Relaxed structures from a DFT study of an ordered monolayer of the thiol C6H6S (R-SH → RS* + H*, R = phenyl, H* on a surface anion) on bare monoclinic WO3(001)

They can include metastable forms, forms that only their symmetry keeps from distorting, and reference structures, such as a clean host or a free molecule. Many lattices were held, and may come from another functional. Learned potentials proposed many of the starting structures, and made any amorphous part.

A slab (12 C, 12 H, 48 O, 2 S and 16 W atoms), relaxed in rev-vdW-DF2 with the first 32 atoms held:
90
Lattice="5.1873 5.2081 0 -5.2289 5.2081 0 0 0 42" pbc="T T F"
O -1.098 1.441 1.007
O -0.805 6.32 1
O -2.29 4.812 2.746
O 2.88 4.854 2.699
W -1.08 6.256 2.661
W 4.048 6.331 2.661
O -4.856 5.127 2.781
O -2.564 7.489 2.782
O 0.109 2.528 3.24
O 0.368 5.108 3.168
O 2.628 7.508 3.171
O 0.051 7.768 3.194
W 1.564 3.659 3.407
W -3.744 3.763 3.408
O 4.067 5.947 4.964
O -1.424 6.228 4.975
O 1.916 3.687 5.095
O -3.694 4.072 5.104
W -1.072 1.102 6.664
O 0.459 2.131 6.727
O -2.209 2.538 6.728
O 0.05 4.708 6.725
W -1.014 6.202 6.665
O 0.395 7.387 6.666
O 2.626 5.152 7.223
O -2.19 7.699 7.233
O -0.018 9.959 7.222
W 1.601 3.622 7.293
W -3.709 3.694 7.293
O -2.533 5.107 7.284
O -0.984 1.367 8.868
O -0.675 6.237 8.857
O 1.202 3.583 9.013
O 1.512 8.463 9.002
O 3.126 4.65 10.562
W -1.024 6.196 10.594
W 4.223 6.155 10.59
O -2.56 7.257 10.639
O -2.032 4.612 10.658
O -4.629 5.132 10.654
O 0.555 5.157 11.118
O 2.672 7.229 11.12
O 0.022 7.753 11.111
O 0.078 2.494 11.2
W 1.58 3.595 11.171
W 1.604 8.761 11.176
O 4.223 5.786 12.766
O -1.306 6.13 12.775
O 1.995 3.564 12.889
O -3.539 3.885 12.912
W -0.922 6.097 14.501
W 4.263 6.089 14.507
O 0.643 1.933 14.637
O -1.964 2.46 14.625
O 0.128 4.555 14.608
O 0.596 7.189 14.577
O 2.715 5.098 15.023
W -3.512 3.53 15.121
W 1.706 3.484 15.11
O -2.44 5.078 15.111
O -1.964 7.642 15.06
O 0.08 9.785 15.069
O 1.396 3.494 16.824
O 1.733 8.388 16.826
S -0.778 1.395 17.279
H -1.746 2.356 17.315
H 0.608 5.245 17.291
S -0.364 6.201 17.269
H -3.041 6.835 18.065
H -0.144 9.14 18.058
C -1.451 5.402 18.421
C 3.634 5.502 18.433
C 4.242 4.263 18.67
C -2.696 5.99 18.668
H -0.023 3.879 19.004
H 2.098 6.907 19.034
C -0.996 4.333 19.204
C 2.566 5.94 19.227
C -3.47 5.522 19.729
C -1.434 8.689 19.734
H -4.432 5.997 19.937
H -0.945 7.733 19.935
C -1.789 3.87 20.256
C 2.125 5.138 20.281
C 2.742 3.912 20.544
C -3.023 4.466 20.526
H -1.434 3.038 20.868
H 1.294 5.48 20.903
H 2.4 3.29 21.374
H -3.639 4.107 21.354

A slab (12 C, 12 H, 48 O, 2 S and 16 W atoms), relaxed in rev-vdW-DF2 with the first 32 atoms held:
90
Lattice="5.1873 5.2081 0 -5.2289 5.2081 0 0 0 42" pbc="T T F"
O -1.098 1.441 1.007
O -0.805 6.32 1
O -2.29 4.812 2.746
O 2.88 4.854 2.699
W -1.08 6.256 2.661
W 4.048 6.331 2.661
O -4.856 5.127 2.781
O -2.564 7.489 2.782
O 0.109 2.528 3.24
O 0.368 5.108 3.168
O 2.628 7.508 3.171
O 0.051 7.768 3.194
W 1.564 3.659 3.407
W -3.744 3.763 3.408
O 4.067 5.947 4.964
O -1.424 6.228 4.975
O 1.916 3.687 5.095
O -3.694 4.072 5.104
W -1.072 1.102 6.664
O 0.459 2.131 6.727
O -2.209 2.538 6.728
O 0.05 4.708 6.725
W -1.014 6.202 6.665
O 0.395 7.387 6.666
O 2.626 5.152 7.223
O -2.19 7.699 7.233
O -0.018 9.959 7.222
W 1.601 3.622 7.293
W -3.709 3.694 7.293
O -2.533 5.107 7.284
O -0.984 1.367 8.868
O -0.675 6.237 8.857
O 1.21 3.579 9.014
O 1.506 8.476 9.005
O 3.129 4.645 10.574
W -1.012 6.183 10.596
W 4.211 6.163 10.589
O -2.032 4.611 10.665
O -4.634 5.133 10.684
O -2.554 7.251 10.661
O 0.559 5.153 11.111
O 2.665 7.229 11.096
O 0.021 7.748 11.126
O 0.074 2.495 11.195
W 1.588 3.581 11.181
W 1.594 8.767 11.185
O 4.193 5.82 12.769
O -1.292 6.112 12.795
O 1.974 3.561 12.903
O -3.512 3.85 12.927
W -0.933 6.111 14.525
W 4.248 6.09 14.509
O 0.608 7.175 14.606
O 0.629 1.924 14.672
O -1.961 2.446 14.719
O 0.119 4.551 14.672
O 2.71 5.085 15.038
O -1.963 7.642 15.05
O 0.071 9.765 15.003
O -2.448 5.069 15.142
W -3.521 3.524 15.156
W 1.679 3.479 15.154
O 1.446 3.438 16.871
O 1.616 8.417 16.868
S -0.38 5.902 17.295
H 0.665 6.781 17.305
S -0.565 0.728 17.364
H 3.95 4.761 17.409
H -2.957 5.29 18.322
C -1.371 6.757 18.489
C -1.497 1.533 18.642
H -0.154 3.23 18.654
H 2.212 5.168 18.846
C -2.589 6.172 18.854
H 0.071 8.324 18.885
C -1.021 2.758 19.124
C 2.582 6.121 19.232
C -0.885 7.88 19.171
C -3.309 6.704 19.923
H 0.973 1.036 20.212
C -1.65 3.349 20.22
C -1.613 8.395 20.244
C 1.969 6.722 20.332
C 2.406 2.601 20.626
H -1.279 4.304 20.6
H 3.999 4.056 20.785
H 1.106 6.237 20.796
C 2.444 7.938 20.83
H 1.839 3.008 21.466
H 1.959 8.405 21.691

A slab (6 C, 6 H, 48 O, 1 S and 16 W atoms), relaxed in rev-vdW-DF2 with the first 32 atoms held:
77
Lattice="5.1873 5.2081 0 -5.2289 5.2081 0 0 0 42" pbc="T T F"
O -1.098 1.441 1.007
O -0.805 6.32 1
O -2.29 4.812 2.746
O 2.88 4.854 2.699
W -1.08 6.256 2.661
W 4.048 6.331 2.661
O -4.856 5.127 2.781
O -2.564 7.489 2.782
O 0.109 2.528 3.24
O 0.368 5.108 3.168
O 2.628 7.508 3.171
O 0.051 7.768 3.194
W 1.564 3.659 3.407
W -3.744 3.763 3.408
O 4.067 5.947 4.964
O -1.424 6.228 4.975
O 1.916 3.687 5.095
O -3.694 4.072 5.104
W -1.072 1.102 6.664
O 0.459 2.131 6.727
O -2.209 2.538 6.728
O 0.05 4.708 6.725
W -1.014 6.202 6.665
O 0.395 7.387 6.666
O 2.626 5.152 7.223
O -2.19 7.699 7.233
O -0.018 9.959 7.222
W 1.601 3.622 7.293
W -3.709 3.694 7.293
O -2.533 5.107 7.284
O -0.984 1.367 8.868
O -0.675 6.237 8.857
O 1.213 3.577 9.015
O 1.514 8.443 8.998
O -2.028 4.601 10.628
O 3.128 4.649 10.576
O -4.619 5.109 10.617
W 4.246 6.141 10.579
W -1.014 6.171 10.596
O -2.542 7.258 10.673
O 0.553 5.142 11.119
O 2.7 7.221 11.144
O 0.04 7.729 11.139
O 0.098 2.471 11.209
W 1.596 3.583 11.195
W 1.616 8.738 11.175
O 4.295 5.709 12.746
O -1.339 6.072 12.791
O 1.974 3.586 12.921
O -3.512 3.91 12.899
W 4.244 6.107 14.45
W -1.032 6.197 14.53
O 2.731 7.216 14.577
O 0.069 7.702 14.564
O 0.117 2.427 14.659
O 0.521 5.095 14.687
W -3.553 3.54 15.137
O -2.026 4.642 15.121
O -4.703 5.089 15.135
O -2.521 7.243 15.071
W 1.601 3.601 15.191
O 3.151 4.713 15.183
O 1.568 8.301 16.797
O 1.288 3.618 16.893
S -0.654 6.482 17.358
H 0.444 5.705 17.52
H -3.409 6.847 17.947
C -1.788 5.442 18.253
C -3.098 5.908 18.411
H -0.356 3.885 18.725
C -1.376 4.25 18.861
C -3.998 5.171 19.18
H 0.204 0.322 19.295
C -2.286 3.533 19.639
C -3.596 3.988 19.801
H -1.965 2.606 20.118
H 0.883 8.624 20.402

A slab (6 C, 6 H, 48 O, 1 S and 16 W atoms), relaxed in rev-vdW-DF2 with the first 32 atoms held:
77
Lattice="5.1873 5.2081 0 -5.2289 5.2081 0 0 0 42" pbc="T T F"
O -1.098 1.441 1.007
O -0.805 6.32 1
O -2.29 4.812 2.746
O 2.88 4.854 2.699
W -1.08 6.256 2.661
W 4.048 6.331 2.661
O -4.856 5.127 2.781
O -2.564 7.489 2.782
O 0.109 2.528 3.24
O 0.368 5.108 3.168
O 2.628 7.508 3.171
O 0.051 7.768 3.194
W 1.564 3.659 3.407
W -3.744 3.763 3.408
O 4.067 5.947 4.964
O -1.424 6.228 4.975
O 1.916 3.687 5.095
O -3.694 4.072 5.104
W -1.072 1.102 6.664
O 0.459 2.131 6.727
O -2.209 2.538 6.728
O 0.05 4.708 6.725
W -1.014 6.202 6.665
O 0.395 7.387 6.666
O 2.626 5.152 7.223
O -2.19 7.699 7.233
O -0.018 9.959 7.222
W 1.601 3.622 7.293
W -3.709 3.694 7.293
O -2.533 5.107 7.284
O -0.984 1.367 8.868
O -0.675 6.237 8.857
O 1.21 3.594 9.015
O 1.503 8.447 9
W -0.943 0.957 10.593
O -2.047 4.605 10.62
O 3.122 4.666 10.592
O -4.631 5.117 10.63
W -1.047 6.178 10.582
O -2.556 7.271 10.643
O 0.533 5.156 11.137
O 2.684 7.233 11.142
O 0.017 7.732 11.146
O 0.09 2.493 11.194
W 1.59 3.615 11.191
W 1.589 8.74 11.18
O 4.293 5.78 12.776
O -1.41 6.072 12.757
O 1.977 3.577 12.913
O -3.533 3.918 12.904
W -0.88 0.917 14.512
W -0.988 6.13 14.454
O 0.518 7.22 14.496
O -1.996 2.432 14.557
O 0.636 1.998 14.69
O 0.137 4.633 14.727
O 2.772 5.085 15.047
W -3.522 3.51 15.131
O -1.991 7.604 15.115
O 0.123 9.829 15.104
W 1.691 3.557 15.197
O -2.381 5.029 15.227
O 1.663 8.196 16.772
O 1.458 3.533 16.91
S -1.001 1.475 17.326
H 2.967 6.133 17.521
C -0.069 0.265 18.236
H -3.514 6.696 18.162
H 3.488 4.061 18.46
C -3.96 5.768 18.527
C -0.701 9.502 18.704
C -3.217 4.874 19.299
H -2.17 5.096 19.518
C 0.052 8.628 19.489
C 1.385 8.914 19.789
H -0.41 7.711 19.863
H 1.972 8.222 20.396

A slab (6 C, 6 H, 48 O, 1 S and 16 W atoms), relaxed in rev-vdW-DF2 with the first 32 atoms held:
77
Lattice="5.1873 5.2081 0 -5.2289 5.2081 0 0 0 42" pbc="T T F"
O -1.098 1.441 1.007
O -0.805 6.32 1
O -2.29 4.812 2.746
O 2.88 4.854 2.699
W -1.08 6.256 2.661
W 4.048 6.331 2.661
O -4.856 5.127 2.781
O -2.564 7.489 2.782
O 0.109 2.528 3.24
O 0.368 5.108 3.168
O 2.628 7.508 3.171
O 0.051 7.768 3.194
W 1.564 3.659 3.407
W -3.744 3.763 3.408
O 4.067 5.947 4.964
O -1.424 6.228 4.975
O 1.916 3.687 5.095
O -3.694 4.072 5.104
W -1.072 1.102 6.664
O 0.459 2.131 6.727
O -2.209 2.538 6.728
O 0.05 4.708 6.725
W -1.014 6.202 6.665
O 0.395 7.387 6.666
O 2.626 5.152 7.223
O -2.19 7.699 7.233
O -0.018 9.959 7.222
W 1.601 3.622 7.293
W -3.709 3.694 7.293
O -2.533 5.107 7.284
O -0.984 1.367 8.868
O -0.675 6.237 8.857
O 1.201 3.588 9.014
O 1.521 8.454 9.003
O 3.115 4.66 10.57
O -4.625 5.117 10.634
W 4.238 6.147 10.581
W -1.029 6.203 10.586
O -2.554 7.274 10.641
O -2.033 4.619 10.655
O 0.536 5.156 11.137
O 2.696 7.23 11.146
O 0.034 7.743 11.124
O 0.089 2.478 11.212
W 1.576 3.604 11.194
W 1.617 8.752 11.186
O 4.275 5.704 12.747
O -1.373 6.156 12.771
O 1.978 3.586 12.913
O -3.523 3.893 12.918
W 4.305 6.043 14.464
W -0.995 6.18 14.481
O -1.983 2.386 14.625
O 0.524 7.259 14.606
O 0.577 2.001 14.701
O 0.155 4.678 14.689
O 2.803 5.082 15.122
O -2.033 7.618 15.12
O 0.163 9.855 15.129
W -3.458 3.493 15.171
W 1.636 3.558 15.208
O -2.361 5.034 15.186
O 1.331 3.525 16.897
O 1.75 8.314 16.851
H 0.26 6.753 17.67
H -0.447 4.409 18.047
H 0.184 9.09 17.957
C -0.699 6.543 18.154
C -1.092 5.223 18.384
S -1.074 9.3 18.416
C -1.504 7.602 18.614
C -2.284 4.944 19.06
H -2.578 3.91 19.243
C -2.707 7.318 19.282
C -3.089 5.997 19.502
H 1.895 2.929 19.639
H -4.02 5.788 20.034
